Relaxed surfaces of CoTiO3 (R3c)

Miller indices refer to the conventional cell with roughly a = 5.1 Å, c = 13.7 Å. A slab's termination, or an adsorbate's site, needn't be the most stable one. Unless it was free, the lattice is the bulk crystal's, which may come from another functional.

A (21-34) slab (14 Co, 42 O and 14 Ti atoms), relaxed in r2SCAN with the first 29 atoms held:
70
Lattice="5.4408 0 0 -0.7381 12.5296 0 0 0 25.993" pbc="T T F"
O 4.174 1.647 11.182
Co 0.256 2.967 11.338
O 2.274 3.737 11.252
Co -0.113 9.232 11.338
O 1.453 1.177 11.525
Ti -0.352 6.258 11.556
Ti -0.721 12.523 11.556
O 2.81 11.628 11.826
O 1.905 8.915 12.046
O 0.09 11.011 12.277
O 1.084 5.869 12.674
O 4.625 7.96 12.744
Co 2.976 0.925 12.83
Co 2.607 7.19 12.83
Ti 2.368 4.216 13.048
O 3.805 5.4 13.017
Ti 1.999 10.481 13.048
O 0.459 3.321 13.319
O 4.994 0.609 13.538
O 3.179 2.704 13.77
O 3.436 10.092 14.167
O 1.536 12.182 14.236
Co -0.113 5.148 14.323
Co -0.482 11.412 14.323
Ti 5.089 2.174 14.54
Ti 4.72 8.439 14.54
O 0.715 9.623 14.509
O 2.81 7.544 14.811
O 1.905 4.831 15.03
O -0.038 8.442 7.3
O -0.171 11.319 7.461
O 0.207 4.975 7.604
Co 0.616 6.783 7.597
Ti -0.258 9.822 8.384
Co 0.82 0.343 8.482
O 2.26 6.783 8.616
Ti 5.138 3.795 8.771
O 3.328 3.401 8.882
O 2.716 0.403 9.141
O 0.764 2.312 9.109
O 1.213 9.797 9.573
O 3.751 9.352 9.689
Co 2.678 5.137 9.788
Co 2.647 11.159 9.838
Ti 2.273 8.063 9.926
O 4.53 11.99 9.867
Ti 2.69 1.945 10.044
O -0.209 4.682 10.43
O 0.436 7.439 10.424
O 3.201 6.703 10.898
O 0.08 6.913 15.18
O 1.079 1.905 15.736
Co 2.605 3.173 15.675
O 4.552 3.846 15.672
Co 2.215 9.278 15.845
Ti 2.278 0.084 15.994
O 3.643 1.376 16.099
Ti 2.101 6.442 16.248
O 4.255 9.017 16.564
O -0.254 12.134 16.605
O 2.343 11.168 16.74
O 1.524 7.96 17.122
Co -0.335 7.38 17.188
Co 5.195 1.384 17.279
O 3.629 5.988 17.269
Ti 4.817 4.477 17.398
Ti 4.118 10.717 17.406
O 0.871 5.424 17.466
O 4.855 2.915 18.259
O 4.264 10.715 19.022

A (01-15) slab (10 Co, 30 O and 10 Ti atoms), relaxed in r2SCAN with the first 18 atoms held:
50
Lattice="5.0583 0 0 2.5292 8.6244 0 0 0 26.0909" pbc="T T F"
Co 2.529 8.234 11.228
Ti 2.529 4.883 11.386
O 6.613 6.47 11.393
O 0.673 1.597 11.746
O 4.176 5.483 12.014
Co 2.529 2.067 12.394
O 3.503 0.303 12.559
Ti 5.058 7.341 12.552
O 1.856 4.055 12.912
O 3.412 7.941 13.179
Co 5.058 4.525 13.56
Ti 5.058 1.175 13.718
O 4.084 2.761 13.725
O 5.731 6.513 14.077
O 1.647 1.775 14.345
Co 2.529 6.983 14.726
Ti 2.529 3.633 14.884
O 3.503 5.219 14.891
O 2.713 4.639 6.96
Co 3.018 2.98 7.671
O 3.569 7.669 7.761
Co 0.329 0.828 8.009
Ti 2.638 6.062 8.022
O 2.23 1.31 8.155
O 4.743 2.581 8.327
O 5.975 6.631 8.444
Ti 5.182 8.295 8.943
O 4.289 0.416 9.623
O 3.276 5.414 9.58
Co 5.108 5.795 10.097
Ti 4.955 2.577 10.236
O 6.002 4.051 10.35
O 4.426 7.823 10.565
O 3.387 3.051 10.936
O 4.431 0.294 15.269
O 5.969 4.197 15.538
Co 2.59 0.67 15.626
Ti 5.083 6.122 16.076
O 4.131 7.722 16.19
O 3.173 2.619 16.4
O 6.748 6.64 16.734
Co 4.974 3.304 16.964
O 0.779 1.627 17.521
O 4.506 5.105 17.487
Ti 2.458 8.358 17.5
Ti 2.438 2.128 18.089
O 3.485 0.617 18.19
Co 2.785 5.55 18.263
O 2.431 3.741 18.798
O 3 7.398 18.805

A (11-20) slab (10 Co, 30 O and 10 Ti atoms), relaxed in r2SCAN:
50
Lattice="5.4408 0 0 0.7381 7.3922 0 0 0 26.7648" pbc="T T F"
O 5.028 6.835 7.438
O 1.252 3.999 7.586
O 2.573 1.751 7.722
Co 0.96 5.793 8.268
Ti 3.659 7.387 8.333
Co 0.655 2.216 8.426
Ti 2.806 3.548 8.469
O 3.002 5.503 8.797
O 0.811 0.344 9.164
O 4.548 3.019 9.294
O 3.588 0.317 10.033
O 1.862 3.069 10.011
O 5.727 5.452 10.183
Ti 0.052 0.006 10.793
Co 3.695 5.815 10.759
Co 3.391 2.108 10.894
Ti 5.718 3.75 10.918
O 5.383 1.737 11.529
O 3.905 4.024 11.729
O 2.224 6.709 11.804
O 4.922 6.718 12.423
O 1.172 4.006 12.527
O 2.643 1.737 12.724
Ti 3.474 7.37 13.333
Co 0.629 2.118 13.381
Ti 3.105 3.674 13.432
Co 0.998 5.814 13.384
O 3.012 5.432 14.042
O 0.803 0.31 14.238
O 4.553 3.022 14.343
O 3.536 0.327 15.037
O 1.854 3.012 14.961
O 5.751 5.433 15.236
Ti 5.348 0.054 15.847
Co 3.76 5.804 15.871
Co 3.326 2.118 16.006
Ti 0.421 3.702 15.971
O 5.358 1.755 16.583
O 3.956 4.013 16.732
O 2.23 6.765 16.754
O 4.916 6.714 17.472
O 1.18 4.039 17.601
O 2.633 1.806 17.968
Co 1.024 5.912 18.339
Ti 3.175 7.243 18.295
Ti 3.29 3.69 18.432
Co 0.591 2.097 18.497
O 2.942 5.447 19.043
O 0.883 0.302 19.179
O 4.659 3.138 19.327

A (10-14) slab (16 Co, 48 O and 16 Ti atoms), relaxed in r2SCAN with the first 36 atoms held:
80
Lattice="8.9876 0 0 3.2937 8.3623 0 0 0 25.5278" pbc="T T F"
O 9.046 1.107 10.777
O 4.122 1.739 10.777
O 6.199 5.288 10.777
O 10.263 5.92 10.777
Co 2.025 1.379 11.158
Co 5.096 3.47 11.158
Co 8.166 5.56 11.158
Co 11.236 7.651 11.158
Ti 4.727 0.159 11.553
Ti 7.798 2.25 11.553
Ti 1.88 4.34 11.553
Ti 4.951 6.431 11.553
O 6.524 0.568 11.82
O 8.837 3.771 11.82
O 3.677 4.75 11.82
O 5.99 7.952 11.82
O 2.096 2.606 12.764
O 6.263 3.086 12.764
O 8.237 6.787 12.764
O 3.416 7.267 12.764
O 4.329 0.955 13.484
O 8.392 1.587 13.484
O 10.469 5.136 13.484
O 5.545 5.768 13.484
Co 6.296 1.227 13.865
Co 9.366 3.317 13.865
Co 3.449 5.408 13.865
Co 6.519 7.499 13.865
Ti 0.01 0.007 14.26
Ti 3.081 2.098 14.26
Ti 6.151 4.188 14.26
Ti 9.221 6.279 14.26
O 1.807 0.416 14.526
O 4.12 3.619 14.526
O 7.947 4.597 14.526
O 10.26 7.8 14.526
O 2.411 2.823 7.385
O 3.814 7.574 7.434
O 4.79 1.16 8.1
O 8.56 1.938 8.079
O 10.963 5.435 8.126
O 6.146 6.256 8.177
Co 9.8 3.481 8.31
Co 3.926 5.853 8.291
Co 6.652 1.486 8.586
Co 6.951 7.962 8.585
Ti 0.365 0.372 8.695
Ti 3.461 2.394 8.659
O 4.719 4.001 8.765
O 8.42 4.891 8.87
Ti 6.497 4.74 8.982
Ti 9.823 6.39 9.005
O 2.223 0.786 9.145
O 10.63 8.069 9.086
O 6.77 2.801 10.072
O 2.007 3.313 10.065
O 3.963 6.903 10.102
O 8.123 7.35 10.068
O 6.365 2.448 15.422
O 1.594 2.961 15.434
O 3.447 6.577 15.45
O 7.742 7.161 15.392
O 8.693 0.767 16.249
O 5.766 4.974 16.227
O 9.843 5.72 16.248
Co 10.891 7.467 16.446
Co 1.603 0.652 16.597
O 3.492 1.298 16.584
Co 4.546 3.096 16.72
Ti 10.321 4.07 16.815
Co 7.677 5.27 16.766
Ti 4.331 5.89 16.916
Ti 7.205 2.089 17.024
Ti 7.902 8.125 16.985
O 6.365 0.278 17.315
O 8.615 3.488 17.348
O 3.106 4.419 17.43
O 4.739 7.404 17.668
O 5.951 2.801 17.996
O 7.598 6.768 18.01

A (12-38) slab (18 Co, 54 O and 18 Ti atoms), relaxed in r2SCAN with the first 38 atoms held:
90
Lattice="7.429 0 0 0.5406 11.4742 0 0 0 26.5778" pbc="T T F"
O 3.47 0.62 11.149
O 4.656 4.38 11.39
Ti 0.553 2.562 11.482
Ti 4.267 2.562 11.482
O 5.983 1.843 11.565
Co 2.991 8.485 11.83
Co 6.705 8.485 11.83
O 4.927 9.443 11.75
O 6.253 6.537 12.123
O 7.725 10.376 12.068
O 7.455 4.127 12.342
O 1.212 7.887 12.583
Ti 0.823 6.069 12.676
Ti 4.538 6.069 12.676
O 2.539 5.35 12.758
O 0.942 1.476 12.944
Co 2.72 0.518 13.024
Co 6.435 0.518 13.024
O 3.74 2.409 13.261
O 2.809 10.044 13.317
O 4.01 7.634 13.535
O 5.197 11.394 13.776
Ti 1.093 9.576 13.869
Ti 4.808 9.576 13.869
O 6.523 8.857 13.952
O 4.927 4.983 14.137
Co 2.991 4.025 14.217
Co 6.705 4.025 14.217
O 6.253 2.077 14.51
O 0.296 5.916 14.454
O 0.566 11.141 14.729
O 1.212 3.427 14.97
O 2.539 0.89 15.145
Ti 0.823 1.609 15.062
Ti 4.538 1.609 15.062
O 1.482 8.49 15.33
Co 3.261 7.533 15.41
Co 6.976 7.533 15.41
O 5.769 3.4 7.33
O 0.487 5.382 7.822
O 2.038 2.884 7.876
Ti 0.184 3.702 7.942
Ti 4.009 3.496 8.011
O 2.31 7.316 8.561
O 3.755 5.035 8.785
O 4.554 8.943 9.04
Ti 0.664 6.948 9.098
O 5.971 6.541 9.244
Ti 4.222 7.186 9.164
O 4.314 2.297 9.36
Co 2.355 1.603 9.526
Co 6.164 1.466 9.568
O 7.148 3.372 9.693
O 6.235 11.074 9.693
O 0.63 0.847 9.932
O 7.623 8.62 9.93
Ti 0.783 10.38 10.317
Ti 4.584 10.396 10.26
O 2.544 9.976 10.432
Co 2.781 4.998 10.607
Co 6.379 5.087 10.563
O 0.982 5.9 10.574
O 3.735 6.889 10.926
O 2.26 3.078 10.951
O 4.304 9.467 15.637
O 2.786 5.569 15.753
O 3.969 3.188 15.955
O 5.229 6.917 16.106
Ti 4.805 5.181 16.189
O 6.509 4.41 16.315
Ti 1.008 5.219 16.256
O 4.961 0.54 16.425
Co 3.556 11.136 16.682
Co 7.293 11.11 16.664
O 0.216 1.443 16.806
O 0.48 6.688 17.147
O 6.831 9.129 17.062
O 1.772 10.551 17.282
O 3.142 7.911 17.431
Co 7.11 3.036 17.492
Co 3.001 3.543 17.547
Ti 1.441 8.813 17.506
Ti 4.945 8.935 17.509
O 1.251 4.061 17.79
O 4.274 4.868 18.026
O 4.435 10.357 18.275
Co 3.807 6.577 18.63
Co 7.045 7.507 18.73
O 5.246 7.684 18.998
O 1.139 8.4 19.222

A (21-37) slab (18 Co, 54 O and 18 Ti atoms, net moment 0.3 μB), relaxed in r2SCAN with the first 36 atoms held:
90
Lattice="8.9876 0 0 0.9766 8.9343 0 0 0 27.1176" pbc="T T F"
O 6.367 2.109 11.336
O 9.369 8.876 11.296
O 7.5 6.939 11.528
Co 6.296 0.138 11.782
Ti 5.704 6.526 11.789
O 5.305 8.613 11.87
O 5.816 4.706 12.167
Ti 7.351 3.257 12.422
Co 8.919 5.804 12.416
O 3.673 6.531 12.417
O 3.675 2.339 12.563
O 1.65 4.506 12.603
O 1.807 0.401 12.795
Co 1.578 2.535 13.049
O 8.599 2.075 13.137
Ti 0.987 8.923 13.056
O 1.099 7.104 13.434
Ti 2.634 5.654 13.689
Co 4.202 8.201 13.683
O 7.943 8.928 13.684
O 7.945 4.736 13.83
O 5.92 6.903 13.87
O 6.077 2.798 14.062
Ti 4.281 2.386 14.323
Co 5.849 4.932 14.316
O 3.882 4.472 14.404
O 4.393 0.566 14.7
Co 7.496 1.664 14.949
O 2.249 2.39 14.951
Ti 6.904 8.051 14.956
O 0.226 0.366 15.137
O 3.228 7.133 15.096
O 1.36 5.195 15.328
Ti 8.551 4.783 15.589
Co 1.132 7.33 15.583
O 8.152 6.87 15.671
O 4.956 6.189 7.478
Co 6.205 7.284 8.495
O 0.78 4.073 8.731
O 9.755 8.311 8.696
Ti 4.662 5.122 8.813
O 7.741 6.143 8.798
O 5.849 3.746 9.008
Co 7.853 4.182 9.047
O 7.857 2.094 9.071
O 7.087 8.798 9.399
Ti 6.163 1.721 9.486
Co 0.365 0.915 9.746
Ti 8.778 7.372 9.754
O 4.189 1.843 9.927
O 3.217 4.664 10.027
O 5.107 6.482 10.037
O 3.104 8.626 10.088
Ti 1.323 4.122 10.339
O 1.031 6.183 10.617
Co 2.886 6.771 10.58
O 1.53 2.257 10.803
Ti 3.048 0.886 11.036
Co 4.51 3.464 11.144
O 8.361 4.093 11.141
O 8.689 2.918 15.932
Ti 1.213 1.541 16.176
Co 2.835 4.088 16.184
O 6.549 4.671 16.236
O 6.561 0.594 16.421
O 4.488 2.761 16.513
Co 4.451 0.843 16.713
O 5.66 7.702 16.683
Ti 3.829 7.199 16.93
O 2.541 0.463 16.99
O 4.012 5.393 17.14
O 1.752 7.097 17.414
Co 7.051 6.514 17.535
O 1.712 3.158 17.606
Ti 5.586 3.92 17.7
O 8.686 5.153 17.697
O 9.086 1.042 17.966
Co 8.656 3.17 17.951
Ti 7.329 0.68 18.058
O 6.793 2.512 18.388
Ti 9.658 6.384 18.62
O 8.301 7.843 18.72
O 6.109 5.389 18.768
Co 1.925 0.374 18.902
O 3.792 7.593 18.897
O 4.135 3.783 19.21
Co 4.259 5.796 19.209
Ti 2.361 3.467 19.31
O 1.625 5.235 19.692
O 2.001 1.897 20.03

A (11-23) slab (10 Co, 30 O and 10 Ti atoms), relaxed in r2SCAN with the first 20 atoms held:
50
Lattice="5.4408 0 0 2.3514 8.4399 0 0 0 26.3748" pbc="T T F"
Ti 0.755 1.305 11.116
O 4.286 1.963 11.78
Co 3.715 6.544 11.912
O 5.732 7.317 11.861
O 4.912 4.75 12.044
O 1.566 2.65 12.115
Ti 3.475 3.579 12.223
O 2.191 5.272 12.299
O 3.012 8.382 12.379
Co 4.084 0.378 13.019
Ti 6.196 5.853 13.331
O 4.286 6.511 13.996
Co 1.363 2.652 14.127
O 3.381 3.425 14.076
O 2.561 0.857 14.26
O 7.007 7.198 14.33
Ti 3.475 8.127 14.438
O 5.281 1.38 14.514
O 6.101 4.489 14.594
Co 4.084 4.926 15.235
O 0.684 1.451 7.358
O 1.865 4.298 7.571
O 4.453 4.185 7.738
Ti 5.952 3.134 7.91
Co 0.931 0.028 8.553
Ti 3.133 4.97 8.688
O 4.056 6.715 9.176
O 4.745 0.216 9.637
O 5.705 2.79 9.73
O 6.804 5.913 9.667
Co 3.757 1.967 9.818
O 2.171 0.773 10
Ti 5.788 7.324 10.008
O 3.03 3.798 10.107
Co 6.469 4.303 10.831
Ti 3.838 1.906 15.632
O 1.97 2.516 16.22
O 3.332 7.941 16.217
Co 6.819 7.175 16.342
O 4.637 3.324 16.591
O 2.562 5.456 16.613
O 3.804 0.536 16.784
Ti 6.594 4.152 16.803
O 5.393 5.916 16.819
Co 1.876 0.851 17.385
Ti 3.89 6.386 17.878
O 1.046 3.684 18.474
Co 4.6 3.673 18.556
O 3.993 7.963 18.67
O 3.79 5.158 19.157

A (11-26) slab (12 Co, 36 O and 12 Ti atoms, net moment 0.3 μB), relaxed in r2SCAN with the first 30 atoms held:
60
Lattice="7.429 0 0 -3.4442 8.0559 0 0 0 25.412" pbc="T T F"
O 0.026 8.009 10.609
O 2.268 2.369 10.749
Co -0.994 4.339 10.748
Co 2.72 4.339 10.748
O 0.942 5.298 10.811
O 5.983 1.101 11.202
Ti 0.553 1.824 11.226
Ti 4.267 1.824 11.226
O 3.74 6.174 11.263
O 4.656 3.636 11.404
O 0.026 3.245 12.308
O -1.176 5.66 12.449
Co -0.724 7.631 12.448
Co 2.991 7.631 12.448
O 0.942 0.534 12.511
O 2.539 4.393 12.901
Ti 0.823 5.116 12.926
Ti 4.538 5.116 12.926
O 3.74 1.41 12.963
O 1.212 6.928 13.104
O 4.01 6.536 14.008
O 6.253 0.896 14.149
Co -0.724 2.867 14.148
Co 2.991 2.867 14.148
O 4.927 3.826 14.21
Ti 0.823 0.352 14.626
Ti 4.538 0.352 14.626
O -0.906 7.685 14.601
O 0.296 4.702 14.663
O 1.212 2.164 14.803
O 5.715 3.35 7.208
O 1.993 2.759 7.604
Ti 3.977 3.265 7.896
Ti 0.17 3.525 7.857
O 0.491 5.207 8.023
O 3.654 4.721 8.884
O 4.324 1.892 9.038
O 2.23 7.185 9.012
Co 2.353 1.248 9.056
Co 6.152 1.011 9.168
O 0.621 0.336 9.4
O -0.276 2.876 9.523
O -1.455 6 9.583
Ti 0.569 6.532 9.55
Ti 4.246 6.515 9.567
O 3.936 1.77 15.702
O 1.491 7.113 15.8
O 2.838 4.278 15.912
Co -0.418 6.19 15.946
Co 3.303 6.232 15.921
O -0.885 2.959 16.215
O -3.256 7.992 16.312
Ti 1.017 3.829 16.424
Ti 4.818 3.781 16.383
O -2.201 5.541 16.421
Co -0.303 1.463 17.227
O 0.482 5.155 17.349
Co 3.053 1.985 17.432
O 1.282 2.366 17.689
O 4.425 3.079 17.977
